Relaxed surfaces of ScFeAl (Cmcm)

Miller indices refer to the conventional cell with roughly a = 5.2 Å, b = 9.0 Å, c = 8.4 Å. A slab's termination, or an adsorbate's site, needn't be the most stable one. Unless it was free, the lattice is the bulk crystal's, which may come from another functional.

A (112) slab (16 Al, 16 Fe and 16 Sc atoms, net moment 26.8 μB), relaxed in r2SCAN:
48
Lattice="5.154 0 0 -0.0246 12.289 0 0 0 26.9844" pbc="T T F"
Sc 5.088 3.444 7.664
Al 3.903 0.588 7.869
Fe 1.253 0.658 8.136
Sc 2.544 10.337 8.292
Fe 5.042 6.223 8.667
Al 5.093 8.777 8.788
Al 2.597 2.625 8.926
Fe -0.004 11.317 9.412
Sc 2.596 7.259 9.494
Al 1.261 4.608 9.935
Fe 3.896 4.569 9.887
Sc 0.029 1.911 10.325
Sc 2.558 0.085 10.541
Al 1.331 9.619 10.906
Fe 3.828 9.672 10.893
Sc 5.131 7.01 11.302
Fe 2.573 2.971 11.513
Al 2.599 5.524 11.951
Al -0.008 11.643 11.968
Fe 2.598 8.071 12.441
Sc 0.048 4.038 12.612
Fe 1.315 1.354 12.986
Al 3.816 1.374 12.968
Sc 2.598 10.935 13.389
Sc -0.008 9.132 13.595
Fe 1.299 6.424 13.998
Al 3.952 6.404 14.017
Sc 2.565 3.74 14.372
Fe -0.009 11.996 14.544
Al 0.015 2.254 15.033
Al 2.597 8.424 15.016
Fe 0.041 4.807 15.472
Sc 2.637 0.768 15.682
Al 1.258 10.448 16.078
Fe 3.915 10.395 16.091
Sc 0.056 7.694 16.444
Sc 2.585 5.867 16.66
Al 1.353 3.17 17.049
Fe 3.872 3.209 17.097
Sc 0.018 0.519 17.49
Fe 2.593 8.75 17.572
Al 0.017 5.154 18.058
Al 2.65 11.29 18.196
Fe 2.726 1.555 18.317
Sc 0.045 9.73 18.693
Fe 1.361 7.12 18.849
Al 3.865 7.19 19.116
Sc 2.68 4.334 19.321

A (132) slab (20 Al, 20 Fe and 20 Sc atoms, net moment 35 μB), relaxed in r2SCAN:
60
Lattice="8.9129 0 0 -0.0142 9.9068 0 0 0 25.8927" pbc="T T F"
Fe 7.301 2.752 7.703
Sc 3.008 4.016 8.24
Sc 1.549 9.088 8.313
Al 0.745 2.028 8.516
Al 8.209 7.114 8.455
Al 4.399 9.59 8.473
Al 0.037 4.581 8.57
Fe 5.218 2.123 8.658
Fe 3.616 7.152 8.704
Sc 7.406 0.138 8.793
Sc 6.012 4.967 8.847
Fe 1.531 6.347 9.612
Fe 2.919 1.449 9.677
Sc 7.43 2.746 10.443
Sc 5.981 7.719 10.516
Fe 0.771 0.731 10.716
Al 3.7 5.699 10.685
Al 0.019 8.172 10.721
Al 5.243 0.678 10.81
Al 4.47 3.219 10.78
Fe 8.135 5.713 10.753
Sc 1.524 3.666 11.014
Sc 2.967 8.658 11.001
Fe 7.442 0.049 11.848
Fe 5.975 5.034 11.848
Sc 2.972 1.414 12.632
Sc 1.519 6.326 12.681
Al 0.028 1.863 12.946
Al 8.162 4.383 12.886
Al 4.478 6.816 12.946
Fe 5.226 9.288 12.933
Fe 3.73 4.345 12.959
Al 0.793 9.249 13.007
Sc 7.436 7.306 13.211
Sc 5.998 2.312 13.261
Fe 1.528 3.676 14.045
Fe 2.98 8.598 14.045
Sc 7.445 0.06 14.878
Sc 5.989 4.974 14.892
Al 4.5 0.506 15.112
Al 3.726 3.047 15.082
Fe 0.821 7.919 15.14
Fe 8.198 2.995 15.177
Al 0.024 5.461 15.172
Al 5.255 7.933 15.208
Sc 2.974 5.914 15.376
Sc 1.54 0.979 15.45
Fe 6.051 2.276 16.216
Fe 7.425 7.285 16.281
Sc 2.944 8.665 17.046
Sc 1.564 3.588 17.1
Fe 3.751 1.603 17.235
Fe 5.339 6.48 17.188
Al 0.005 9.051 17.323
Al 8.225 1.698 17.377
Al 4.557 4.042 17.42
Al 0.747 6.518 17.437
Sc 7.406 4.544 17.58
Sc 5.948 9.616 17.652
Fe 1.669 0.974 18.189

A (010) slab (12 Al, 12 Fe and 12 Sc atoms, net moment 21.1 μB), relaxed in r2SCAN:
36
Lattice="5.1417 0 0 0 8.4606 0 0 0 26.9745" pbc="T T F"
Al 0 6.345 7.393
Sc 2.571 4.699 7.595
Sc 2.571 7.992 7.595
Fe 1.379 2.115 8.404
Fe 3.763 2.115 8.404
Al 0 4.237 9.008
Al 0 8.454 9.008
Fe 1.318 6.345 9.699
Fe 3.823 6.345 9.699
Sc 2.571 0.563 10.481
Sc 2.571 3.667 10.481
Al 0 2.115 10.637
Al 2.571 6.345 11.876
Sc 0 4.788 12.026
Sc 0 7.902 12.026
Fe 1.271 2.115 12.783
Fe 3.87 2.115 12.783
Al 2.571 0 13.487
Al 2.571 4.23 13.487
Fe 1.271 6.345 14.192
Fe 3.87 6.345 14.192
Sc 0 0.558 14.948
Sc 0 3.672 14.948
Al 2.571 2.115 15.099
Al 0 6.345 16.338
Sc 2.571 4.794 16.494
Sc 2.571 7.897 16.494
Fe 1.318 2.115 17.275
Fe 3.823 2.115 17.275
Al 0 0.006 17.967
Al 0 4.224 17.967
Fe 1.379 6.345 18.57
Fe 3.763 6.345 18.57
Sc 2.571 0.469 19.379
Sc 2.571 3.761 19.379
Al 0 2.115 19.582

A (114) slab (24 Al, 24 Fe and 24 Sc atoms, net moment 40.6 μB), relaxed in r2SCAN:
72
Lattice="5.154 0 0 -0.0491 19.7316 0 0 0 26.9921" pbc="T T F"
Fe 2.46 15.085 7.782
Sc 2.51 10.577 8.137
Al 3.91 13.13 8.354
Sc 5.072 19.133 8.616
Fe 1.352 13.174 8.67
Al 2.465 17.49 8.65
Al 2.606 7.648 8.762
Sc -0.022 15.847 8.874
Al 1.319 1.937 8.979
Fe 3.828 1.911 9.226
Sc 2.527 4.779 9.511
Fe -0.028 11.249 9.516
Sc -0.015 6.707 9.87
Fe 2.532 19.724 9.977
Al 1.205 9.267 10.331
Fe 3.827 9.272 10.369
Al 0 3.675 10.517
Sc 2.531 15.046 10.509
Al 5.109 13.503 10.734
Sc 2.605 11.876 10.861
Fe 1.208 17.74 10.919
Al 3.87 17.684 10.914
Fe 2.551 7.227 11.266
Sc 5.122 0.717 11.355
Sc 2.592 2.521 11.677
Fe -0.029 15.764 11.936
Fe 1.285 5.237 12.122
Al 3.796 5.253 12.136
Sc 5.119 11.067 12.483
Al 2.533 19.316 12.506
Al 2.558 9.464 12.613
Sc 0.016 7.888 12.697
Al 1.346 13.693 12.94
Fe 3.846 13.714 12.958
Fe 0 3.185 13.112
Sc 2.533 16.42 13.334
Sc -0.017 18.221 13.658
Fe 2.565 11.724 13.88
Fe 3.873 1.195 14.034
Al 1.218 1.216 14.052
Sc 2.549 7.021 14.295
Al 0.006 5.446 14.379
Sc 2.6 3.842 14.509
Al -0.018 15.325 14.486
Fe 1.28 9.672 14.87
Al 3.922 9.656 14.856
Fe 2.545 18.877 15.056
Sc -0.027 12.388 15.315
Sc 2.597 14.192 15.637
Fe 0.014 7.682 15.726
Sc 5.113 3.033 16.131
Fe 1.308 16.901 16.073
Al 3.799 16.957 16.078
Al 2.61 1.406 16.258
Al 2.564 11.235 16.475
Sc -0.015 19.595 16.484
Fe 3.891 5.637 16.624
Al 1.36 5.642 16.661
Fe -0.017 14.916 17.015
Sc 2.58 8.202 17.122
Fe 2.593 3.66 17.476
Sc 0.037 10.131 17.481
Fe 3.891 12.998 17.766
Al 1.246 12.973 18.013
Sc 2.537 18.794 18.119
Al 5.113 7.262 18.231
Fe 1.212 1.735 18.322
Al 0.051 17.151 18.342
Sc 2.598 15.507 18.376
Al 3.809 1.779 18.638
Sc 0.055 4.333 18.855
Fe 0.056 19.556 19.21

A (110) slab (12 Al, 12 Fe and 12 Sc atoms, net moment 22.1 μB), relaxed in r2SCAN:
36
Lattice="5.154 0 0 0 8.4606 0 0 0 26.816" pbc="T T F"
Sc 0.013 4.797 7.487
Fe 2.559 6.345 7.514
Sc 0.013 7.894 7.487
Al 1.228 2.115 8.146
Fe 3.892 2.115 8.422
Al 2.578 0.021 8.926
Al 2.578 4.209 8.926
Fe 1.272 6.345 9.624
Al 3.948 6.345 9.723
Sc 0.054 0.552 10.442
Sc 0.054 3.679 10.442
Fe 2.575 2.115 10.484
Sc 2.575 4.788 11.899
Fe 0.005 6.345 11.902
Sc 2.575 7.903 11.899
Al 3.827 2.115 12.637
Fe 1.322 2.115 12.655
Al 0.025 0 13.408
Al 0.025 4.23 13.408
Al 1.376 6.345 14.179
Fe 3.881 6.345 14.161
Sc 2.628 0.558 14.917
Fe 0.044 2.115 14.914
Sc 2.628 3.673 14.917
Fe 2.628 6.345 16.332
Sc 5.149 4.782 16.374
Sc 5.149 7.909 16.374
Al 1.255 2.115 17.093
Fe 3.931 2.115 17.192
Al 2.626 4.251 17.89
Al 2.626 8.44 17.89
Fe 1.311 6.345 18.394
Al 3.975 6.345 18.67
Sc 0.036 0.567 19.329
Fe 2.644 2.115 19.302
Sc 0.036 3.663 19.329

A (011) slab (16 Al, 16 Fe and 16 Sc atoms, net moment 27.1 μB), relaxed in r2SCAN:
48
Lattice="5.1417 0 0 0 12.3045 0 0 0 26.9315" pbc="T T F"
Sc 0 11.877 7.655
Fe 1.287 2.183 8.098
Fe 3.855 2.183 8.098
Sc 2.571 4.897 8.279
Al 0 9.071 8.4
Al 2.571 0.176 8.842
Al 0 6.543 8.862
Al 0 3.94 9.307
Sc 2.571 7.968 9.454
Fe 1.236 10.603 9.911
Fe 3.906 10.603 9.911
Sc 0 1.008 10.303
Sc 2.571 2.863 10.533
Fe 1.324 5.58 10.83
Fe 3.818 5.58 10.83
Sc 0 8.31 11.34
Al 2.571 0.004 11.49
Al 0 3.616 11.937
Al 2.571 9.717 11.945
Al 2.571 7.115 12.366
Sc 0 11.162 12.54
Fe 1.308 1.603 12.966
Fe 3.834 1.603 12.966
Sc 2.571 4.226 13.327
Sc 0 6.174 13.604
Fe 1.263 8.797 13.965
Fe 3.879 8.797 13.965
Sc 2.571 11.543 14.391
Al 0 3.285 14.566
Al 0 0.683 14.986
Al 2.571 6.784 14.995
Al 0 10.396 15.442
Sc 2.571 2.09 15.592
Fe 1.247 4.82 16.102
Fe 3.895 4.82 16.102
Sc 0 7.537 16.398
Sc 2.571 9.392 16.628
Fe 1.335 12.102 17.02
Fe 3.807 12.102 17.02
Sc 0 2.432 17.478
Al 2.571 6.46 17.624
Al 2.571 3.857 18.069
Al 0 10.224 18.089
Al 2.571 1.329 18.532
Sc 0 5.503 18.653
Fe 1.284 8.217 18.834
Fe 3.858 8.217 18.834
Sc 2.571 10.827 19.277

A (221) slab (20 Al, 20 Fe and 20 Sc atoms, net moment 36.2 μB), relaxed in r2SCAN with the first 20 atoms held:
60
Lattice="5.154 0 0 -2.5893 17.4982 0 0 0 25.1563" pbc="T T F"
Sc 2.585 10.611 10.725
Al -0.025 14.542 11.242
Sc -0.044 0.976 11.759
Sc 2.585 5.437 12.087
Al 1.336 8.207 12.101
Fe 3.836 8.214 12.129
Fe -0.022 16.969 12.151
Al -0.025 10.452 12.319
Fe -0.027 3.934 12.488
Al -1.385 12.696 12.538
Fe 1.269 12.689 12.51
Sc 2.52 15.466 12.552
Sc 2.585 2.429 12.879
Al -0.025 6.361 13.397
Sc 2.52 10.292 13.914
Sc -0.005 14.753 14.242
Al 1.336 0.025 14.256
Fe 3.836 0.032 14.284
Fe -0.022 8.787 14.306
Al -0.025 2.27 14.474
Sc -0.072 17.382 7.454
Sc -0.031 4.287 7.781
Al 3.925 7.101 7.785
Fe 2.679 15.916 7.934
Al 2.502 9.299 8.049
Fe 1.271 7.052 8.071
Fe 2.649 2.69 8.243
Al 1.285 11.622 8.198
Sc -0.077 14.274 8.251
Fe -1.285 11.601 8.365
Sc -0.021 1.25 8.605
Al 2.594 5.183 9.042
Sc -0.058 9.186 9.526
Sc 2.562 13.637 9.929
Al 1.307 16.372 9.946
Fe 2.582 7.641 10.03
Fe -1.311 16.378 9.954
Al 2.552 1.103 10.191
Fe 3.876 3.355 10.316
Fe -0.021 12.124 10.31
Al 1.208 3.376 10.372
Sc -0.042 6.135 10.372
Fe 2.52 13.259 14.599
Fe 1.255 4.482 14.674
Al 3.782 4.516 14.702
Sc 2.54 7.282 14.666
Sc 0.002 11.714 15.117
Al 2.51 15.71 15.581
Sc 2.549 2.141 16.033
Fe 1.286 9.271 16.292
Fe 5.038 0.686 16.408
Sc -0.008 6.621 16.385
Al -1.258 9.303 16.484
Al 2.57 11.591 16.571
Fe -1.325 13.843 16.554
Fe 2.414 5.023 16.701
Al 1.176 13.801 16.848
Sc -0.024 16.596 16.844
Sc 0.004 3.561 17.188
Al 2.48 7.343 17.574

A (101) slab (20 Al, 20 Fe and 20 Sc atoms, net moment 35.4 μB), relaxed in r2SCAN:
60
Lattice="8.9341 0 0 0 9.9005 0 0 0 25.8849" pbc="T T F"
Al 1.557 8.185 7.563
Sc 7.478 1.705 8.328
Sc 5.9 6.685 8.322
Al 4.429 1.334 8.522
Al 0.022 6.288 8.531
Fe 0.819 3.808 8.668
Fe 3.673 8.766 8.678
Fe 8.298 8.775 8.734
Fe 5.095 3.792 8.784
Sc 2.949 5.775 8.843
Sc 1.552 0.822 8.857
Al 7.377 4.475 9.595
Al 6.017 9.414 9.583
Sc 2.99 3.124 10.469
Sc 1.466 8.076 10.483
Fe 8.186 0.216 10.697
Fe 5.214 5.172 10.711
Fe 3.713 0.191 10.766
Al 8.914 2.646 10.755
Fe 0.77 5.122 10.759
Al 4.482 7.611 10.752
Sc 5.913 2.182 10.996
Sc 7.479 7.128 10.993
Al 1.565 0.857 11.87
Al 2.906 5.806 11.863
Sc 7.476 4.48 12.642
Sc 5.924 9.437 12.638
Fe 3.719 1.519 12.929
Al 4.467 4.006 12.942
Fe 0.752 6.471 12.931
Al 0 8.956 12.942
Fe 8.182 1.54 12.954
Fe 5.215 6.492 12.956
Sc 1.458 3.531 13.243
Sc 3.011 8.474 13.246
Al 6.028 2.205 14.021
Al 7.369 7.154 14.015
Sc 1.456 0.883 14.892
Sc 3.021 5.829 14.889
Al 4.452 0.4 15.133
Fe 8.164 2.889 15.126
Al 0.02 5.365 15.13
Fe 5.221 7.82 15.119
Fe 3.72 2.839 15.174
Fe 0.748 7.795 15.187
Sc 5.944 4.887 15.416
Sc 7.468 9.835 15.402
Al 1.557 3.536 16.29
Al 2.917 8.498 16.302
Sc 5.985 2.236 17.042
Sc 7.382 7.189 17.028
Fe 3.839 4.219 17.101
Fe 8.115 4.203 17.217
Fe 0.636 9.136 17.151
Fe 5.261 9.146 17.207
Al 8.913 1.723 17.354
Al 4.505 6.677 17.363
Sc 3.034 1.326 17.563
Sc 1.457 6.306 17.557
Al 7.377 9.727 18.322

A (113) slab (20 Al, 20 Fe and 20 Sc atoms, net moment 33.3 μB), relaxed in r2SCAN with the first 19 atoms held:
60
Lattice="5.154 0 0 -2.6139 15.8215 0 0 0 26.6107" pbc="T T F"
Al -1.385 13.849 11.202
Fe 1.269 13.824 11.217
Sc 2.609 0.694 11.354
Fe 0.002 4.658 12.011
Al 2.565 8.29 12.216
Fe -0.027 11.922 12.421
Sc 5.134 0.065 13.078
Al 1.361 2.731 13.231
Fe 3.861 2.756 13.215
Sc 2.545 5.494 13.323
Al -0.025 14.318 13.408
Sc 0.02 7.321 13.493
Fe -1.296 10.058 13.6
Al 1.204 10.083 13.585
Sc 2.585 12.75 13.737
Fe 2.592 0.892 14.395
Al 0 4.524 14.599
Fe 2.562 8.156 14.804
Sc -0.044 12.121 15.461
Al -2.445 15.786 7.566
Fe 2.398 3.591 7.934
Sc -0.066 7.67 8.372
Al 1.306 10.205 8.446
Al 2.479 6.052 8.585
Sc 2.553 13.039 8.626
Fe -1.34 10.223 8.703
Al 3.829 1.754 8.773
Sc 0.022 14.967 8.769
Fe 1.302 1.739 8.969
Sc -0.012 4.437 8.963
Fe 2.566 8.409 9.662
Al 0.006 12.094 9.797
Fe 2.516 15.672 10.086
Sc 2.527 3.823 10.664
Fe 1.236 6.536 10.818
Al 3.897 6.48 10.812
Al -0.035 2.27 11.043
Sc -0.047 9.273 10.957
Sc 2.574 11.098 11.075
Al 1.336 14.784 15.611
Sc -0.002 1.725 15.738
Fe -1.306 14.802 15.675
Al 2.584 10.563 15.762
Sc 2.613 3.543 15.862
Fe 1.323 6.285 16.005
Al 3.817 6.337 15.999
Sc -0.002 9.019 16.133
Fe 2.576 12.99 16.852
Al 2.596 0.72 17.039
Fe -0.001 4.412 17.153
Sc 2.548 8.388 17.838
Fe 1.191 11.031 17.8
Sc 0.025 13.628 18.004
Fe 3.918 2.594 18.114
Al -1.383 11.125 18.089
Sc -2.54 15.592 18.096
Al 0.066 6.772 18.231
Al 1.268 2.608 18.376
Sc 2.624 5.156 18.44
Fe 0.062 9.246 18.856

A (021) slab (24 Al, 24 Fe and 24 Sc atoms, net moment 39.6 μB), relaxed in r2SCAN:
72
Lattice="5.1417 0 0 0 19.1349 0 0 0 26.7508" pbc="T T F"
Sc 2.571 16.901 7.295
Al 0 18.912 7.564
Al 0 2.426 7.878
Sc 0 5.42 8.04
Al 2.571 14.061 8.071
Sc 2.571 1.011 8.444
Sc 0 11.939 8.387
Fe 1.259 7.875 9.201
Fe 3.882 7.875 9.201
Al 0 15.287 9.154
Fe 1.23 17.601 9.244
Fe 3.912 17.601 9.244
Al 2.571 5.722 9.352
Fe 1.239 3.545 9.727
Fe 3.903 3.545 9.727
Fe 1.356 13.172 9.979
Fe 3.786 13.172 9.979
Sc 2.571 10.591 10.338
Sc 0 0.906 10.406
Sc 2.571 15.599 10.749
Sc 0 5.996 11.006
Al 0 9.104 10.979
Al 2.571 18.624 11.048
Al 2.571 2.07 11.388
Al 0 11.677 11.451
Al 2.571 4.676 11.794
Sc 2.571 7.738 11.792
Al 0 14.324 11.81
Sc 0 17.262 11.834
Sc 0 3.228 12.41
Sc 2.571 12.867 12.469
Fe 1.262 0.552 13.038
Fe 3.88 0.552 13.038
Fe 1.301 10.136 13.023
Fe 3.84 10.136 13.023
Al 0 7.912 13.375
Al 2.571 17.48 13.375
Fe 1.301 5.688 13.728
Fe 3.84 5.688 13.728
Fe 1.262 15.273 13.713
Fe 3.88 15.273 13.713
Sc 2.571 2.958 14.282
Sc 0 12.597 14.341
Al 0 1.5 14.941
Sc 0 17.698 14.917
Sc 2.571 8.087 14.959
Al 2.571 11.149 14.957
Al 0 4.148 15.299
Al 2.571 13.755 15.362
Sc 0 9.828 15.745
Al 2.571 16.336 15.702
Al 0 6.72 15.772
Sc 2.571 0.226 16.002
Sc 0 14.918 16.345
Sc 2.571 5.234 16.413
Fe 1.356 2.652 16.772
Fe 3.786 2.652 16.772
Fe 1.239 12.28 17.024
Fe 3.903 12.28 17.024
Al 2.571 10.102 17.399
Fe 1.259 7.95 17.55
Fe 3.882 7.95 17.55
Fe 1.23 17.358 17.507
Fe 3.912 17.358 17.507
Al 0 0.537 17.596
Sc 2.571 14.813 18.307
Sc 0 3.886 18.363
Al 2.571 1.764 18.68
Sc 0 10.405 18.711
Al 0 13.398 18.873
Al 0 16.047 19.186
Sc 2.571 18.058 19.456

A (012) slab (24 Al, 24 Fe and 24 Sc atoms, net moment 40.9 μB), relaxed in r2SCAN:
72
Lattice="5.1417 0 0 0 19.7701 0 0 0 26.9378" pbc="T T F"
Al 0 18.721 7.528
Sc 0 3.27 8.169
Sc 2.571 14.608 8.554
Al 0 16.355 8.623
Fe 1.223 0.707 8.692
Fe 3.919 0.707 8.692
Al 0 6.155 8.732
Sc 2.571 17.885 8.874
Fe 1.34 11.967 9.118
Fe 3.802 11.967 9.118
Al 2.571 2.738 9.43
Sc 0 9.108 9.497
Sc 2.571 7.104 9.802
Al 0 13.974 9.785
Fe 1.283 4.62 10.41
Fe 3.859 4.62 10.41
Al 2.571 10.161 10.386
Sc 0 18.699 10.56
Al 2.571 0.458 10.826
Fe 1.327 15.979 10.804
Fe 3.814 15.979 10.804
Sc 0 2.017 10.904
Al 0 6.716 11.272
Sc 2.571 13.314 11.311
Sc 0 11.431 11.511
Al 2.571 17.86 11.913
Fe 1.267 8.706 12.05
Fe 3.875 8.706 12.05
Al 0 14.419 12.407
Sc 2.571 2.864 12.598
Sc 2.571 5.947 12.636
Al 0 4.455 12.663
Fe 1.267 0.17 13.001
Fe 3.875 0.17 13.001
Al 2.571 10.813 12.988
Sc 0 17.324 13.355
Sc 2.571 15.391 13.583
Al 0 2.132 13.949
Fe 1.304 12.775 13.937
Fe 3.838 12.775 13.937
Sc 0 6.998 14.302
Al 2.571 8.491 14.275
Sc 0 10.081 14.34
Al 2.571 18.296 14.53
Fe 1.304 4.239 14.888
Fe 3.838 4.239 14.888
Al 0 14.855 15.024
Sc 2.571 1.515 15.426
Sc 0 19.402 15.627
Al 2.571 6.229 15.666
Sc 2.571 10.928 16.034
Al 0 12.487 16.112
Fe 1.244 16.736 16.134
Fe 3.898 16.736 16.134
Sc 2.571 14.016 16.378
Fe 1.288 8.325 16.527
Fe 3.854 8.325 16.527
Al 0 2.784 16.552
Sc 0 5.841 17.136
Al 2.571 18.741 17.153
Sc 2.571 3.838 17.44
Al 0 10.207 17.508
Fe 1.231 0.978 17.82
Fe 3.911 0.978 17.82
Sc 0 14.83 18.064
Al 2.571 6.791 18.206
Fe 1.348 12.238 18.246
Fe 3.794 12.238 18.246
Al 2.571 16.361 18.315
Sc 0 18.108 18.384
Sc 2.571 9.675 18.769
Al 2.571 13.994 19.41

A (001) slab (16 Al, 16 Fe and 16 Sc atoms, net moment 25.2 μB), relaxed in r2SCAN:
48
Lattice="5.154 0 0 -0.0246 8.9128 0 0 0 31.8212" pbc="T T F"
Sc 0.827 2.353 7.615
Al 3.307 1.024 8.171
Sc 5.071 5.966 8.179
Al 3.684 3.622 9.298
Al 1.346 8.277 9.369
Fe 2.512 5.976 9.595
Fe 1.07 3.831 9.673
Fe 3.895 8.072 9.679
Fe 5.124 1.544 9.773
Sc 2.521 1.516 11.066
Sc 5.08 5.967 11.127
Al 2.563 4.44 11.671
Al 0.017 8.884 11.716
Sc 5.14 2.966 12.233
Sc 2.581 7.411 12.225
Fe 1.293 0.752 13.81
Al 3.788 0.784 13.79
Fe 2.55 2.961 13.791
Al 1.198 5.239 13.79
Fe 3.847 5.216 13.791
Fe -0.02 7.415 13.811
Sc 0.023 2.952 15.348
Sc 2.582 7.41 15.35
Al 5.149 0 15.917
Al 2.57 4.456 15.904
Sc 2.542 1.504 16.473
Sc 5.112 5.959 16.471
Fe 0.015 1.495 18.03
Fe 1.272 3.705 18.011
Al 3.931 3.673 18.031
Fe 2.561 5.954 18.01
Al 1.342 8.13 18.031
Fe 3.847 8.154 18.03
Sc 2.579 1.491 19.588
Sc 5.113 5.958 19.596
Al 0.001 0.017 20.15
Al 2.523 4.485 20.105
Sc 2.615 7.402 20.695
Sc 0.044 2.94 20.756
Fe 2.595 2.913 22.048
Fe 1.495 0.625 22.149
Fe 3.799 5.297 22.142
Fe 0.028 7.393 22.227
Al 4.035 0.835 22.523
Al 1.194 5.092 22.452
Sc 2.623 7.403 23.642
Al 4.412 3.432 23.65
Sc 1.738 2.104 24.206
